Relaxed structures from a DFT study of these cases:
- Hf on Ni's site in NiSi (Pnma)
- Hf on Si's site in NiSi (Pnma)

They can include metastable forms and reference structures, such as a clean host or a free molecule. Learned potentials proposed many of the starting structures, and made any amorphous part.

A periodic cell (HfNi95Si96), relaxed in r2SCAN:
192
Lattice="-10.2237 10.0283 0 10.2237 10.0283 0 0 -10.0283 -11.1466" pbc="T T T"
Si 0.907 -5.836 -10.673
Si -4.202 -2.507 -10.681
Si 0.918 -2.507 -10.703
Si -9.299 0.834 -10.677
Si -4.208 0.841 -10.684
Si 0.907 0.822 -10.673
Si 6.042 0.834 -10.663
Si -4.182 4.18 -10.663
Si 0.925 4.18 -10.677
Si 6.016 4.173 -10.684
Si 0.914 7.521 -10.678
Si 6.021 -2.507 -10.59
Ni -2.603 -4.18 -10.091
Ni 2.488 -4.183 -10.052
Ni -7.702 -0.837 -10.093
Ni -2.603 -0.834 -10.091
Ni 2.488 -0.831 -10.052
Ni 7.634 -0.832 -10.078
Ni -7.705 2.517 -10.097
Ni -2.585 2.484 -10.088
Ni 2.518 2.497 -10.097
Ni 7.638 2.531 -10.088
Ni -2.589 5.846 -10.078
Ni 2.522 5.851 -10.093
Ni -0.037 -7.52 -9.411
Ni -0.041 -4.161 -9.408
Ni -0.041 -0.853 -9.408
Ni -5.153 -0.832 -9.415
Ni -5.15 2.51 -9.419
Ni -0.037 2.506 -9.411
Ni 5.073 2.504 -9.419
Ni -0.037 5.848 -9.411
Ni 5.071 5.846 -9.415
Ni -0.037 9.195 -9.411
Ni 5.066 -0.806 -9.336
Ni -5.158 5.82 -9.336
Si -1.632 -5.839 -8.825
Si -1.652 -2.507 -8.814
Si 3.469 -2.507 -8.804
Si -6.764 0.844 -8.838
Si -1.632 0.825 -8.825
Si 3.464 0.847 -8.802
Si 8.582 0.841 -8.828
Si -6.759 4.167 -8.802
Si -1.642 4.173 -8.828
Si 3.46 4.17 -8.838
Si -1.642 7.521 -8.822
Si 3.474 7.521 -8.821
Si 1.63 -4.175 -7.872
Si -3.476 -0.836 -7.89
Si 1.63 -0.84 -7.872
Si -8.581 2.515 -7.902
Si -3.464 2.511 -7.91
Si 1.642 2.499 -7.902
Si 6.759 2.503 -7.91
Si -3.46 5.846 -7.874
Si 1.644 5.853 -7.896
Si 6.748 5.85 -7.89
Si -3.46 9.196 -7.874
Si 1.644 9.19 -7.896
Ni -5.071 0.86 -7.352
Ni 5.153 4.154 -7.352
Ni 0.042 -5.855 -7.306
Ni 0.034 -2.507 -7.298
Ni 0.042 0.841 -7.306
Ni 5.151 0.842 -7.292
Ni -5.073 4.172 -7.292
Ni 0.038 4.177 -7.32
Ni -5.075 7.521 -7.288
Ni 0.04 7.521 -7.309
Ni 5.143 7.521 -7.288
Ni 0.038 10.866 -7.32
Ni -2.531 -2.507 -6.609
Ni 2.596 -2.507 -6.611
Ni -2.499 0.844 -6.642
Ni 2.591 0.833 -6.615
Ni -7.633 4.182 -6.615
Ni -2.517 4.169 -6.626
Ni 2.584 4.165 -6.646
Ni 7.724 4.17 -6.642
Ni -2.518 7.521 -6.621
Ni 2.6 7.521 -6.62
Ni -2.517 10.873 -6.626
Ni 2.584 10.877 -6.646
Si 4.199 5.809 -6.068
Si 4.199 9.234 -6.068
Si -0.901 -4.182 -6.044
Si -0.901 -0.832 -6.044
Si 4.2 -0.833 -6.029
Si -6.039 2.507 -6.047
Si -0.913 2.511 -6.044
Si 4.185 2.508 -6.047
Si -6.024 5.847 -6.029
Si -0.924 5.846 -6.048
Si -0.924 9.197 -6.048
Si -0.913 12.531 -6.044
Si -4.19 0.883 -5.177
Si 6.034 4.131 -5.177
Si 0.92 -2.507 -5.1
Si 0.914 0.837 -5.105
Si -4.204 4.17 -5.106
Si 0.889 4.163 -5.137
Si -4.201 7.521 -5.101
Si 0.905 7.521 -5.121
Si 6 7.521 -5.079
Si -4.204 10.872 -5.106
Si 0.889 10.88 -5.137
Si 0.914 14.206 -5.105
Ni 2.469 5.779 -4.586
Ni 2.469 9.263 -4.586
Ni -2.577 -0.816 -4.548
Ni 2.522 -0.831 -4.512
Ni -2.59 2.525 -4.524
Ni 2.514 2.509 -4.512
Ni -7.702 5.845 -4.512
Ni -2.603 5.847 -4.521
Ni 7.646 5.83 -4.548
Ni -2.603 9.195 -4.521
Ni -2.59 12.518 -4.524
Ni 2.514 12.533 -4.512
Ni 5.083 5.741 -3.929
Ni -0.062 5.85 -3.855
Ni -0.062 9.193 -3.855
Ni 5.083 9.301 -3.929
Ni -0.03 -0.834 -3.839
Ni -5.156 2.487 -3.843
Ni -0.03 2.522 -3.84
Ni 5.068 2.528 -3.843
Ni -5.151 5.848 -3.833
Ni -5.151 9.194 -3.833
Ni -0.03 12.52 -3.84
Ni -0.03 15.877 -3.839
Si 3.268 7.521 -3.452
Si -1.585 0.883 -3.271
Si -1.65 7.521 -3.252
Si 8.575 7.521 -3.273
Si -1.585 14.159 -3.271
Si 3.475 0.843 -3.25
Si -6.749 4.171 -3.25
Si -1.645 4.186 -3.247
Si 3.46 4.186 -3.231
Si -6.755 7.521 -3.245
Si -1.645 10.857 -3.247
Si 3.46 10.856 -3.231
Si 6.937 5.617 -2.383
Si 1.629 5.823 -2.351
Si 1.629 9.219 -2.351
Si 6.937 9.425 -2.383
Si -3.5 2.506 -2.324
Si 1.645 2.52 -2.315
Si -3.472 5.845 -2.317
Si -8.579 9.195 -2.312
Si -3.472 9.198 -2.317
Si -3.5 12.537 -2.324
Si 1.645 12.522 -2.315
Si 1.644 15.876 -2.312
Hf 5.292 7.521 -1.98
Ni 0.069 0.847 -1.725
Ni -5.078 4.176 -1.729
Ni 0.034 4.197 -1.734
Ni 5.156 4.285 -1.712
Ni -5.072 7.521 -1.731
Ni 0.042 7.521 -1.742
Ni 0.034 10.846 -1.734
Ni 5.156 10.758 -1.712
Ni -5.078 10.867 -1.729
Ni 0.069 14.196 -1.725
Ni 0.028 17.55 -1.73
Ni -2.524 4.164 -1.052
Ni -2.52 7.521 -1.054
Ni 2.566 7.521 -1.128
Ni 7.736 7.521 -1.09
Ni -7.616 10.88 -1.051
Ni -2.524 10.879 -1.052
Ni 2.607 14.19 -1.051
Ni 2.585 4.183 -1.037
Ni -7.632 7.521 -1.049
Ni 2.585 10.859 -1.037
Ni 7.759 10.974 -1.008
Ni -2.465 14.097 -1.008
Si -6.028 5.851 -0.466
Si -0.926 5.855 -0.461
Si -6.028 9.191 -0.466
Si -0.926 9.187 -0.461
Si 9.31 9.204 -0.459
Si 4.211 12.492 -0.478
Si -6.013 12.579 -0.478
Si -0.914 15.866 -0.459
Si -0.874 2.536 -0.447
Si -0.874 12.507 -0.447
Si 4.171 5.859 -0.348
Si 4.171 9.184 -0.348

A periodic cell (HfNi96Si95), relaxed in r2SCAN:
192
Lattice="-10.2237 10.0283 0 10.2237 10.0283 0 0 -10.0283 -11.1466" pbc="T T T"
Si 0.901 -5.854 -10.671
Si -4.201 -2.507 -10.674
Si 0.916 -2.507 -10.688
Si 6.028 -2.507 -10.732
Si -9.308 0.821 -10.671
Si -4.189 0.837 -10.668
Si 0.901 0.839 -10.671
Si 6.02 0.842 -10.686
Si -4.204 4.172 -10.686
Si 0.915 4.193 -10.671
Si 6.035 4.177 -10.668
Si 0.906 7.521 -10.71
Ni -2.597 -4.169 -10.079
Ni 2.524 -4.175 -10.109
Ni -7.704 -0.851 -10.092
Ni -2.597 -0.845 -10.079
Ni 2.524 -0.839 -10.109
Ni 7.623 -0.844 -10.104
Ni -7.72 2.504 -10.089
Ni -2.592 2.514 -10.097
Ni 2.504 2.51 -10.089
Ni 7.632 2.5 -10.097
Ni -2.6 5.858 -10.104
Ni 2.519 5.865 -10.092
Ni -0.043 -7.533 -9.414
Ni -0.037 -4.177 -9.415
Ni -5.146 -0.834 -9.4
Ni -0.037 -0.837 -9.415
Ni 5.077 -0.847 -9.437
Ni -5.153 2.513 -9.408
Ni -0.043 2.519 -9.414
Ni 5.071 2.501 -9.408
Ni 5.078 5.848 -9.4
Ni -5.147 5.861 -9.437
Ni -0.038 5.867 -9.416
Ni -0.038 9.175 -9.416
Si -1.64 -5.85 -8.836
Si -1.629 -2.507 -8.821
Si 3.476 -2.507 -8.836
Si -6.761 0.836 -8.834
Si -1.64 0.836 -8.836
Si 3.474 0.829 -8.836
Si 8.586 0.821 -8.83
Si -6.75 4.185 -8.836
Si -1.638 4.193 -8.83
Si 3.463 4.178 -8.834
Si -1.648 7.521 -8.822
Si 3.478 7.521 -8.81
Si 1.652 -4.177 -7.913
Si -3.483 -0.848 -7.853
Si 1.652 -0.837 -7.913
Si -8.582 2.505 -7.903
Si -3.457 2.525 -7.911
Si 1.641 2.509 -7.903
Si 6.767 2.489 -7.911
Si -3.474 5.854 -7.906
Si 1.649 5.864 -7.895
Si 6.74 5.862 -7.853
Si -3.474 9.189 -7.906
Si 1.649 9.179 -7.895
Ni 0.049 -5.863 -7.324
Ni 0.067 -2.507 -7.319
Ni 0.049 0.849 -7.324
Ni 5.152 0.832 -7.312
Ni -5.071 0.891 -7.34
Ni 5.153 4.123 -7.34
Ni -5.072 4.182 -7.312
Ni 0.042 4.197 -7.31
Ni -5.071 7.521 -7.311
Ni 0.036 7.521 -7.305
Ni 5.149 7.521 -7.278
Ni 0.042 10.845 -7.31
Ni -2.491 0.856 -6.653
Ni 7.733 4.158 -6.653
Ni -2.46 -2.507 -6.619
Ni 2.603 -2.507 -6.636
Ni 2.595 0.826 -6.639
Ni -7.629 4.188 -6.639
Ni -2.517 4.186 -6.63
Ni 2.588 4.171 -6.633
Ni -2.523 7.521 -6.628
Ni 2.619 7.521 -6.611
Ni -2.517 10.857 -6.63
Ni 2.588 10.871 -6.633
Si -0.868 -4.186 -6.065
Si -0.868 -0.829 -6.065
Si 4.178 5.778 -6.066
Si 4.178 9.264 -6.066
Si 4.203 -0.834 -6.038
Si -6.039 2.525 -6.04
Si -0.899 2.524 -6.043
Si 4.184 2.489 -6.04
Si -6.021 5.848 -6.038
Si -0.915 5.858 -6.031
Si -0.915 9.184 -6.031
Si -0.899 12.519 -6.043
Si -4.181 0.848 -5.173
Si 6.042 4.166 -5.173
Si 0.937 -2.507 -5.108
Si 0.91 0.839 -5.123
Si -4.198 4.164 -5.104
Si 0.913 4.18 -5.112
Si -4.199 7.521 -5.11
Si 0.925 7.521 -5.104
Si -4.198 10.879 -5.104
Si 0.913 10.862 -5.112
Si 0.91 14.203 -5.123
Hf 5.966 7.521 -4.792
Ni -2.497 -0.693 -4.551
Ni 7.727 5.707 -4.551
Ni 2.525 -0.827 -4.521
Ni -2.586 2.503 -4.525
Ni 2.5 2.466 -4.527
Ni -7.698 5.841 -4.521
Ni -2.6 5.845 -4.517
Ni 2.497 5.826 -4.51
Ni -2.6 9.197 -4.517
Ni 2.497 9.217 -4.51
Ni -2.586 12.54 -4.525
Ni 2.5 12.577 -4.527
Ni -0.008 -0.827 -3.853
Ni -0.008 15.87 -3.853
Ni -5.151 2.467 -3.846
Ni -0.034 2.518 -3.839
Ni 5.073 2.548 -3.846
Ni 4.953 5.554 -3.779
Ni -5.147 5.846 -3.84
Ni -0.048 5.849 -3.836
Ni -5.147 9.196 -3.84
Ni -0.048 9.193 -3.836
Ni 4.953 9.489 -3.779
Ni -0.034 12.524 -3.839
Si 8.566 7.521 -3.361
Si -6.742 7.521 -3.253
Si -1.648 7.521 -3.252
Si 3.439 7.521 -3.255
Si 3.485 0.836 -3.242
Si -1.604 0.877 -3.216
Si 3.363 4.088 -3.193
Si -6.739 4.178 -3.242
Si -1.642 4.177 -3.248
Si -1.642 10.866 -3.248
Si 3.363 10.955 -3.193
Si -1.604 14.166 -3.216
Si 6.733 5.813 -2.381
Si 6.733 9.23 -2.381
Si -3.461 2.506 -2.321
Si 1.624 2.483 -2.3
Si -3.474 5.846 -2.32
Si 1.633 5.851 -2.314
Si -8.577 9.18 -2.326
Si -3.474 9.196 -2.32
Si 1.633 9.191 -2.314
Si -3.461 12.537 -2.321
Si 1.624 12.56 -2.3
Si 1.647 15.891 -2.326
Ni 5.17 7.521 -1.82
Ni 0.007 17.55 -1.767
Ni 0.054 0.825 -1.718
Ni 5.131 4.117 -1.698
Ni -5.069 4.165 -1.725
Ni 0.033 4.18 -1.724
Ni -5.064 7.521 -1.73
Ni 0.028 7.521 -1.732
Ni -5.069 10.878 -1.725
Ni 0.033 10.862 -1.724
Ni 5.131 10.926 -1.698
Ni 0.054 14.217 -1.718
Ni -7.623 7.521 -1.057
Ni -2.523 7.521 -1.051
Ni 2.604 7.521 -1.06
Ni 7.693 7.521 -1.114
Ni 7.709 10.851 -1.053
Ni -2.515 14.22 -1.053
Ni -2.518 4.184 -1.05
Ni 2.578 4.168 -1.03
Ni -7.629 10.841 -1.044
Ni -2.518 10.858 -1.05
Ni 2.578 10.874 -1.03
Ni 2.595 14.23 -1.044
Si -0.917 2.501 -0.464
Si 4.204 5.846 -0.494
Si -6.015 5.85 -0.457
Si -0.92 5.854 -0.457
Si -6.015 9.192 -0.457
Si -0.92 9.188 -0.457
Si 4.204 9.196 -0.494
Si 9.302 9.176 -0.472
Si -0.917 12.541 -0.464
Si -0.922 15.895 -0.472
Si -6.038 12.513 -0.433
Si 4.186 12.558 -0.433
